Relaxed structures: RbMgAgTe2

A uniaxial stress strained RbMgAgTe2 along [001]. Positive strain is tensile. The atoms and the rest of the lattice relaxed, so that the only stress is the imposed one.

RbMgAgTe2 (I-4m2), relaxed in mBEEF (VASP):
{"group": "I-4m2", "cell": {"a": 4.553, "c": 15.776}, "sites": [["Ag", "2c", 0, 0.5, 0.25], ["Mg", "2d", 0, 0.5, 0.75], ["Rb", "2a", 0, 0, 0], ["Te", "4e", 0, 0, 0.3579]]}

RbMgAgTe2 (I-4m2), relaxed in SCAN (GPAW):
{"group": "I-4m2", "cell": {"a": 4.519, "c": 15.537}, "sites": [["Ag", "2c", 0, 0.5, 0.25], ["Mg", "2d", 0, 0.5, 0.75], ["Rb", "2a", 0, 0, 0], ["Te", "4e", 0, 0, 0.3613]]}

RbMgAgTe2 (I-4m2), -1% uniaxial strain along [001], relaxed in r2SCAN (our DFT code):
{"group": "I-4m2", "cell": {"a": 4.56, "c": 15.44}, "sites": [["Ag", "2c", 0, 0.5, 0.25], ["Mg", "2d", 0, 0.5, 0.75], ["Rb", "2a", 0, 0, 0], ["Te", "4e", 0, 0, 0.3616]]}

RbMgAgTe2 (I-4m2), -1% uniaxial strain along [001], relaxed in PBEsol (our DFT code):
{"group": "I-4m2", "cell": {"a": 4.492, "c": 15.157}, "sites": [["Ag", "2c", 0, 0.5, 0.25], ["Mg", "2d", 0, 0.5, 0.75], ["Rb", "2a", 0, 0, 0], ["Te", "4e", 0, 0, 0.3643]]}

RbMgAgTe2 (I-4m2), -1% uniaxial strain along [001], relaxed in LDA (GPAW):
{"group": "I-4m2", "cell": {"a": 4.417, "c": 14.868}, "sites": [["Ag", "2c", 0, 0.5, 0.25], ["Mg", "2d", 0, 0.5, 0.75], ["Rb", "2a", 0, 0, 0], ["Te", "4e", 0, 0, 0.3659]]}

RbMgAgTe2 (I-4m2), -1% uniaxial strain along [001], relaxed in mBEEF (VASP):
{"group": "I-4m2", "cell": {"a": 4.562, "c": 15.617}, "sites": [["Ag", "2c", 0, 0.5, 0.25], ["Mg", "2d", 0, 0.5, 0.75], ["Rb", "2a", 0, 0, 0], ["Te", "4e", 0, 0, 0.3584]]}

RbMgAgTe2 (I-4m2), -1% uniaxial strain along [001], relaxed in SCAN (GPAW):
{"group": "I-4m2", "cell": {"a": 4.528, "c": 15.382}, "sites": [["Ag", "2c", 0, 0.5, 0.25], ["Mg", "2d", 0, 0.5, 0.75], ["Rb", "2a", 0, 0, 0], ["Te", "4e", 0, 0, 0.3618]]}

RbMgAgTe2 (I-4m2), -0.5% uniaxial strain along [001], relaxed in r2SCAN (our DFT code):
{"group": "I-4m2", "cell": {"a": 4.555, "c": 15.518}, "sites": [["Ag", "2c", 0, 0.5, 0.25], ["Mg", "2d", 0, 0.5, 0.75], ["Rb", "2a", 0, 0, 0], ["Te", "4e", 0, 0, 0.3613]]}

RbMgAgTe2 (I-4m2), -0.5% uniaxial strain along [001], relaxed in PBEsol (our DFT code):
{"group": "I-4m2", "cell": {"a": 4.487, "c": 15.233}, "sites": [["Ag", "2c", 0, 0.5, 0.25], ["Mg", "2d", 0, 0.5, 0.75], ["Rb", "2a", 0, 0, 0], ["Te", "4e", 0, 0, 0.364]]}

RbMgAgTe2 (I-4m2), -0.5% uniaxial strain along [001], relaxed in LDA (GPAW):
{"group": "I-4m2", "cell": {"a": 4.412, "c": 14.943}, "sites": [["Ag", "2c", 0, 0.5, 0.25], ["Mg", "2d", 0, 0.5, 0.75], ["Rb", "2a", 0, 0, 0], ["Te", "4e", 0, 0, 0.3656]]}

RbMgAgTe2 (I-4m2), -0.5% uniaxial strain along [001], relaxed in mBEEF (VASP):
{"group": "I-4m2", "cell": {"a": 4.557, "c": 15.695}, "sites": [["Ag", "2c", 0, 0.5, 0.25], ["Mg", "2d", 0, 0.5, 0.75], ["Rb", "2a", 0, 0, 0], ["Te", "4e", 0, 0, 0.3582]]}

RbMgAgTe2 (I-4m2), -0.5% uniaxial strain along [001], relaxed in SCAN (GPAW):
{"group": "I-4m2", "cell": {"a": 4.523, "c": 15.459}, "sites": [["Ag", "2c", 0, 0.5, 0.25], ["Mg", "2d", 0, 0.5, 0.75], ["Rb", "2a", 0, 0, 0], ["Te", "4e", 0, 0, 0.3616]]}

RbMgAgTe2 (I-4m2), +0.5% uniaxial strain along [001], relaxed in r2SCAN (our DFT code):
{"group": "I-4m2", "cell": {"a": 4.546, "c": 15.674}, "sites": [["Ag", "2c", 0, 0.5, 0.25], ["Mg", "2d", 0, 0.5, 0.75], ["Rb", "2a", 0, 0, 0], ["Te", "4e", 0, 0, 0.3607]]}

RbMgAgTe2 (I-4m2), +0.5% uniaxial strain along [001], relaxed in PBEsol (our DFT code):
{"group": "I-4m2", "cell": {"a": 4.478, "c": 15.386}, "sites": [["Ag", "2c", 0, 0.5, 0.25], ["Mg", "2d", 0, 0.5, 0.75], ["Rb", "2a", 0, 0, 0], ["Te", "4e", 0, 0, 0.3634]]}

RbMgAgTe2 (I-4m2), +0.5% uniaxial strain along [001], relaxed in LDA (GPAW):
{"group": "I-4m2", "cell": {"a": 4.402, "c": 15.093}, "sites": [["Ag", "2c", 0, 0.5, 0.25], ["Mg", "2d", 0, 0.5, 0.75], ["Rb", "2a", 0, 0, 0], ["Te", "4e", 0, 0, 0.3651]]}

RbMgAgTe2 (I-4m2), +0.5% uniaxial strain along [001], relaxed in mBEEF (VASP):
{"group": "I-4m2", "cell": {"a": 4.549, "c": 15.853}, "sites": [["Ag", "2c", 0, 0.5, 0.25], ["Mg", "2d", 0, 0.5, 0.75], ["Rb", "2a", 0, 0, 0], ["Te", "4e", 0, 0, 0.3576]]}

RbMgAgTe2 (I-4m2), +0.5% uniaxial strain along [001], relaxed in SCAN (GPAW):
{"group": "I-4m2", "cell": {"a": 4.514, "c": 15.615}, "sites": [["Ag", "2c", 0, 0.5, 0.25], ["Mg", "2d", 0, 0.5, 0.75], ["Rb", "2a", 0, 0, 0], ["Te", "4e", 0, 0, 0.361]]}

RbMgAgTe2 (I-4m2), +1% uniaxial strain along [001], relaxed in r2SCAN (our DFT code):
{"group": "I-4m2", "cell": {"a": 4.542, "c": 15.752}, "sites": [["Ag", "2c", 0, 0.5, 0.25], ["Mg", "2d", 0, 0.5, 0.75], ["Rb", "2a", 0, 0, 0], ["Te", "4e", 0, 0, 0.3605]]}

RbMgAgTe2 (I-4m2), +1% uniaxial strain along [001], relaxed in PBEsol (our DFT code):
{"group": "I-4m2", "cell": {"a": 4.474, "c": 15.463}, "sites": [["Ag", "2c", 0, 0.5, 0.25], ["Mg", "2d", 0, 0.5, 0.75], ["Rb", "2a", 0, 0, 0], ["Te", "4e", 0, 0, 0.3631]]}

RbMgAgTe2 (I-4m2), +1% uniaxial strain along [001], relaxed in LDA (GPAW):
{"group": "I-4m2", "cell": {"a": 4.397, "c": 15.168}, "sites": [["Ag", "2c", 0, 0.5, 0.25], ["Mg", "2d", 0, 0.5, 0.75], ["Rb", "2a", 0, 0, 0], ["Te", "4e", 0, 0, 0.3648]]}

RbMgAgTe2 (I-4m2), +1% uniaxial strain along [001], relaxed in mBEEF (VASP):
{"group": "I-4m2", "cell": {"a": 4.545, "c": 15.932}, "sites": [["Ag", "2c", 0, 0.5, 0.25], ["Mg", "2d", 0, 0.5, 0.75], ["Rb", "2a", 0, 0, 0], ["Te", "4e", 0, 0, 0.3573]]}

RbMgAgTe2 (I-4m2), +1% uniaxial strain along [001], relaxed in SCAN (GPAW):
{"group": "I-4m2", "cell": {"a": 4.509, "c": 15.692}, "sites": [["Ag", "2c", 0, 0.5, 0.25], ["Mg", "2d", 0, 0.5, 0.75], ["Rb", "2a", 0, 0, 0], ["Te", "4e", 0, 0, 0.3607]]}

RbMgAgTe2 (I-4m2), +1% uniaxial strain along [001], other dimensions held, relaxed in r2SCAN (our DFT code):
{"group": "I-4m2", "cell": {"a": 4.551, "c": 15.752}, "sites": [["Ag", "2c", 0, 0.5, 0.25], ["Mg", "2d", 0, 0.5, 0.75], ["Rb", "2a", 0, 0, 0], ["Te", "4e", 0, 0, 0.3603]]}

RbMgAgTe2 (I-4m2), +1% uniaxial strain along [001], other dimensions held, relaxed in PBEsol (our DFT code):
{"group": "I-4m2", "cell": {"a": 4.482, "c": 15.463}, "sites": [["Ag", "2c", 0, 0.5, 0.25], ["Mg", "2d", 0, 0.5, 0.75], ["Rb", "2a", 0, 0, 0], ["Te", "4e", 0, 0, 0.3629]]}

RbMgAgTe2 (I-4m2), +1% uniaxial strain along [001], other dimensions held, relaxed in LDA (GPAW):
{"group": "I-4m2", "cell": {"a": 4.407, "c": 15.168}, "sites": [["Ag", "2c", 0, 0.5, 0.25], ["Mg", "2d", 0, 0.5, 0.75], ["Rb", "2a", 0, 0, 0], ["Te", "4e", 0, 0, 0.3645]]}

RbMgAgTe2 (I-4m2), +1% uniaxial strain along [001], other dimensions held, relaxed in mBEEF (VASP):
{"group": "I-4m2", "cell": {"a": 4.553, "c": 15.932}, "sites": [["Ag", "2c", 0, 0.5, 0.25], ["Mg", "2d", 0, 0.5, 0.75], ["Rb", "2a", 0, 0, 0], ["Te", "4e", 0, 0, 0.3571]]}

RbMgAgTe2 (I-4m2), +1% uniaxial strain along [001], other dimensions held, relaxed in SCAN (GPAW):
{"group": "I-4m2", "cell": {"a": 4.519, "c": 15.692}, "sites": [["Ag", "2c", 0, 0.5, 0.25], ["Mg", "2d", 0, 0.5, 0.75], ["Rb", "2a", 0, 0, 0], ["Te", "4e", 0, 0, 0.3605]]}
